Relaxed structures: P-43m Cu3NbSe4(110) on Fm-3m Mg2Sn(110)

2 cells of Cu3NbSe4(110) on 3 of Mg2Sn(110), with [1-10] along [1-1-2]; the film is strained by +3.8% and +3.8% in the plane and −2.2% along its normal. The learned potential PET-MAD placed the film on the substrate, for up to three pairs of terminations. DFT then relaxed up to 6 Å on each side of the interface, with the rest of the substrate held and the rest of the film rigid, and the same atoms of each slab alone.

The interface (36 Cu, 60 Mg, 12 Nb, 48 Se and 30 Sn atoms), relaxed in r2SCAN+rVV10:
186
Lattice="4.7641 6.7374 0 -9.5282 6.7374 0 0 0 60.48" pbc="T T F"
Sn -2.38 3.37 7.069
Sn -7.144 10.107 7.069
Sn -2.38 10.107 7.069
Mg 0.003 1.825 7.354
Mg -4.761 4.908 7.355
Mg 0.003 4.908 7.355
Mg -4.761 8.563 7.354
Mg 0.003 8.563 7.354
Mg -4.761 11.646 7.355
Mg -2.381 1.732 9.537
Mg -2.379 5.004 9.534
Mg 2.385 5.004 9.534
Mg -7.146 8.47 9.537
Mg -2.381 8.47 9.537
Mg -2.379 11.741 9.534
Sn -0.001 0 9.564
Sn -4.766 6.738 9.564
Sn -0.001 6.738 9.564
Mg 0 1.684 11.96
Sn -2.382 3.369 11.96
Sn 2.382 3.369 11.96
Mg -4.764 5.053 11.96
Mg 0 5.053 11.96
Mg -4.764 8.422 11.96
Mg 0 8.422 11.96
Sn -2.382 10.106 11.96
Mg -4.764 11.79 11.96
Sn 0 0 14.342
Mg -2.382 1.684 14.342
Mg -7.146 5.053 14.342
Mg -2.382 5.053 14.342
Mg 2.382 5.053 14.342
Sn -4.764 6.737 14.342
Sn 0 6.737 14.342
Mg -7.146 8.422 14.342
Mg -2.382 8.422 14.342
Mg 0 1.684 16.724
Sn -2.382 3.369 16.724
Sn 2.382 3.369 16.724
Mg -4.764 5.053 16.724
Mg 0 5.053 16.724
Mg -4.764 8.422 16.724
Mg 0 8.422 16.724
Sn -2.382 10.106 16.724
Mg -4.764 11.79 16.724
Sn 0 0 19.106
Mg -2.382 1.684 19.106
Mg -7.146 5.053 19.106
Mg -2.382 5.053 19.106
Mg 2.382 5.053 19.106
Sn -4.764 6.737 19.106
Sn 0 6.737 19.106
Mg -7.146 8.422 19.106
Mg -2.382 8.422 19.106
Mg 0 1.684 21.488
Sn -2.382 3.369 21.488
Sn 2.382 3.369 21.488
Mg -4.764 5.053 21.488
Mg 0 5.053 21.488
Mg -4.764 8.422 21.488
Mg 0 8.422 21.488
Sn -2.382 10.106 21.488
Mg -4.764 11.79 21.488
Sn 0 0 23.87
Mg -2.382 1.684 23.87
Mg -7.146 5.053 23.87
Mg -2.382 5.053 23.87
Mg 2.382 5.053 23.87
Sn -4.764 6.737 23.87
Sn 0 6.737 23.87
Mg -7.146 8.422 23.87
Mg -2.382 8.422 23.87
Mg -4.689 5.058 26.229
Mg -4.779 8.427 26.243
Sn -2.363 10.065 26.242
Mg -4.779 11.761 26.19
Mg -0.031 1.728 26.282
Sn -2.412 3.362 26.255
Mg -0.015 5.086 26.343
Mg -0.038 8.341 26.309
Sn 2.379 3.426 26.377
Mg -7.09 5.417 28.133
Mg 2.286 8.184 28.418
Sn 4.717 6.714 28.587
Sn -4.635 6.84 28.615
Mg -7.037 8.425 28.706
Mg -2.357 4.922 28.766
Sn -0.074 6.647 28.77
Mg -2.275 8.466 28.847
Mg 2.253 5.016 29.153
Cu 0.36 1.962 30.189
Cu -5.349 5.121 30.272
Se -2.776 10.759 30.298
Se -1.885 2.69 30.583
Se 3.24 4.641 31.82
Nb 3.495 7.132 31.86
Se -4.07 4.622 32.198
Se -8.417 7.602 32.218
Se -1.177 7.839 32.229
Cu 1.029 8.929 32.233
Cu -3.949 11.902 32.242
Nb -1.468 10.226 32.285
Cu 2.171 5.299 33.911
Se 2.298 7.758 33.945
Cu -0.186 1.849 34.009
Se -0.168 4.387 33.976
Se -4.996 7.786 34.008
Cu -2.655 8.576 34.068
Cu -5.252 5.346 34.174
Se -2.745 11.072 34.207
Nb 0.977 3.566 35.97
Se -3.778 4.483 35.974
Cu -1.414 5.25 35.976
Nb -3.788 6.935 35.97
Se -1.474 7.74 35.971
Se -8.542 7.852 35.974
Cu -6.178 8.619 35.976
Se -6.238 11.109 35.971
Cu -0.261 1.916 37.916
Se -0.197 4.4 37.949
Cu -5.025 5.285 37.916
Cu 2.122 5.281 37.916
Se -4.961 7.769 37.949
Se 2.184 7.767 37.879
Cu -2.642 8.65 37.916
Se -2.58 11.136 37.879
Se -3.856 4.372 39.858
Nb 3.359 6.935 39.856
Se -8.62 7.74 39.858
Se -1.396 7.852 39.861
Cu 0.968 8.619 39.863
Nb -1.405 10.303 39.856
Se -6.16 11.221 39.861
Cu -3.796 11.987 39.863
Cu -0.26 1.912 41.803
Se -0.198 4.399 41.765
Cu -5.024 5.281 41.803
Cu 2.121 5.285 41.802
Se -4.962 7.767 41.765
Se 2.185 7.769 41.836
Cu -2.643 8.653 41.802
Se -2.579 11.138 41.836
Nb 0.977 3.566 43.743
Se -3.778 4.483 43.747
Cu -1.414 5.25 43.749
Nb -3.788 6.935 43.743
Se -1.474 7.74 43.744
Se -8.542 7.852 43.747
Cu -6.178 8.619 43.749
Se -6.238 11.109 43.744
Cu -0.261 1.916 45.689
Se -0.197 4.4 45.722
Cu -5.025 5.285 45.689
Cu 2.122 5.281 45.689
Se -4.961 7.769 45.722
Se 2.184 7.767 45.652
Cu -2.642 8.65 45.689
Se -2.58 11.136 45.652
Se -3.856 4.372 47.631
Nb 3.359 6.935 47.63
Se -8.62 7.74 47.631
Se -1.396 7.852 47.634
Cu 0.968 8.619 47.636
Nb -1.405 10.303 47.63
Se -6.16 11.221 47.634
Cu -3.796 11.987 47.636
Se -0.215 4.36 49.528
Cu 2.059 5.295 49.535
Se -4.979 7.729 49.528
Cu -2.705 8.663 49.535
Cu -0.234 1.879 49.596
Cu -4.998 5.248 49.596
Se 2.18 7.77 49.607
Se -2.584 11.139 49.607
Se -1.439 7.781 51.418
Se -6.203 11.15 51.418
Nb 0.959 3.575 51.529
Se -3.738 4.54 51.545
Cu -1.405 5.292 51.468
Nb -3.805 6.943 51.529
Se -8.502 7.908 51.545
Cu -6.169 8.66 51.468
Cu 1.969 5.468 52.985
Cu -2.795 8.836 52.985
Se -0.144 4.67 53.46
Se -4.909 8.039 53.46

The strained slab of P-43m Cu3NbSe4(110) alone (36 Cu, 12 Nb and 48 Se atoms), relaxed in r2SCAN+rVV10:
96
Lattice="4.7641 6.7374 0 -9.5282 6.7374 0 0 0 38.4" pbc="T T F"
Se 2.284 8.072 7.541
Se -2.48 11.441 7.541
Cu -0.334 2.083 7.945
Cu -5.098 5.452 7.945
Nb 3.399 7.013 9.478
Se -1.283 7.97 9.452
Cu 1.047 8.736 9.543
Nb -1.365 10.381 9.478
Se -6.047 11.339 9.452
Cu -3.718 12.105 9.543
Se -3.76 4.483 9.574
Se -8.524 7.851 9.574
Se -0.133 4.46 11.394
Cu 2.225 5.316 11.403
Se -4.897 7.829 11.394
Cu -2.539 8.684 11.403
Cu -0.248 1.973 11.463
Cu -5.013 5.341 11.463
Se 2.231 7.8 11.489
Se -2.533 11.169 11.489
Nb 1.045 3.626 13.368
Se -3.709 4.543 13.372
Cu -1.345 5.31 13.374
Nb -3.719 6.995 13.368
Se -1.406 7.8 13.369
Se -8.473 7.912 13.372
Cu -6.11 8.678 13.374
Se -6.17 11.169 13.369
Cu -0.192 1.976 15.314
Se -0.128 4.46 15.348
Cu -4.957 5.345 15.314
Cu 2.191 5.341 15.314
Se -4.893 7.829 15.348
Se 2.253 7.827 15.277
Cu -2.573 8.71 15.314
Se -2.511 11.196 15.277
Se -3.788 4.432 17.256
Nb 3.427 6.995 17.255
Se -8.552 7.8 17.256
Se -1.327 7.912 17.259
Cu 1.037 8.678 17.261
Nb -1.337 10.363 17.255
Se -6.091 11.28 17.259
Cu -3.728 12.047 17.261
Cu -0.191 1.972 19.201
Se -0.129 4.458 19.164
Cu -4.955 5.341 19.201
Cu 2.189 5.345 19.201
Se -4.893 7.827 19.164
Se 2.254 7.829 19.234
Cu -2.575 8.713 19.201
Se -2.51 11.197 19.234
Nb 1.045 3.626 21.141
Se -3.709 4.543 21.145
Cu -1.345 5.31 21.148
Nb -3.719 6.995 21.141
Se -1.406 7.8 21.142
Se -8.473 7.912 21.145
Cu -6.11 8.678 21.148
Se -6.17 11.169 21.142
Cu -0.192 1.976 23.087
Se -0.128 4.46 23.121
Cu -4.957 5.345 23.087
Cu 2.191 5.341 23.087
Se -4.893 7.829 23.121
Se 2.253 7.827 23.05
Cu -2.573 8.71 23.087
Se -2.511 11.196 23.05
Se -3.788 4.432 25.029
Nb 3.427 6.995 25.028
Se -8.552 7.8 25.029
Se -1.327 7.912 25.032
Cu 1.037 8.678 25.034
Nb -1.337 10.363 25.028
Se -6.091 11.28 25.032
Cu -3.728 12.047 25.034
Se -0.146 4.42 26.926
Cu 2.128 5.354 26.933
Se -4.911 7.789 26.926
Cu -2.636 8.723 26.933
Cu -0.165 1.939 26.994
Cu -4.929 5.308 26.994
Se 2.249 7.83 27.005
Se -2.515 11.199 27.005
Se -1.371 7.841 28.816
Se -6.135 11.21 28.816
Nb 1.028 3.634 28.927
Se -3.669 4.599 28.944
Cu -1.336 5.351 28.866
Nb -3.736 7.003 28.927
Se -8.433 7.968 28.944
Cu -6.1 8.72 28.866
Cu 2.037 5.527 30.383
Cu -2.727 8.896 30.383
Se -0.076 4.73 30.858
Se -4.84 8.099 30.858
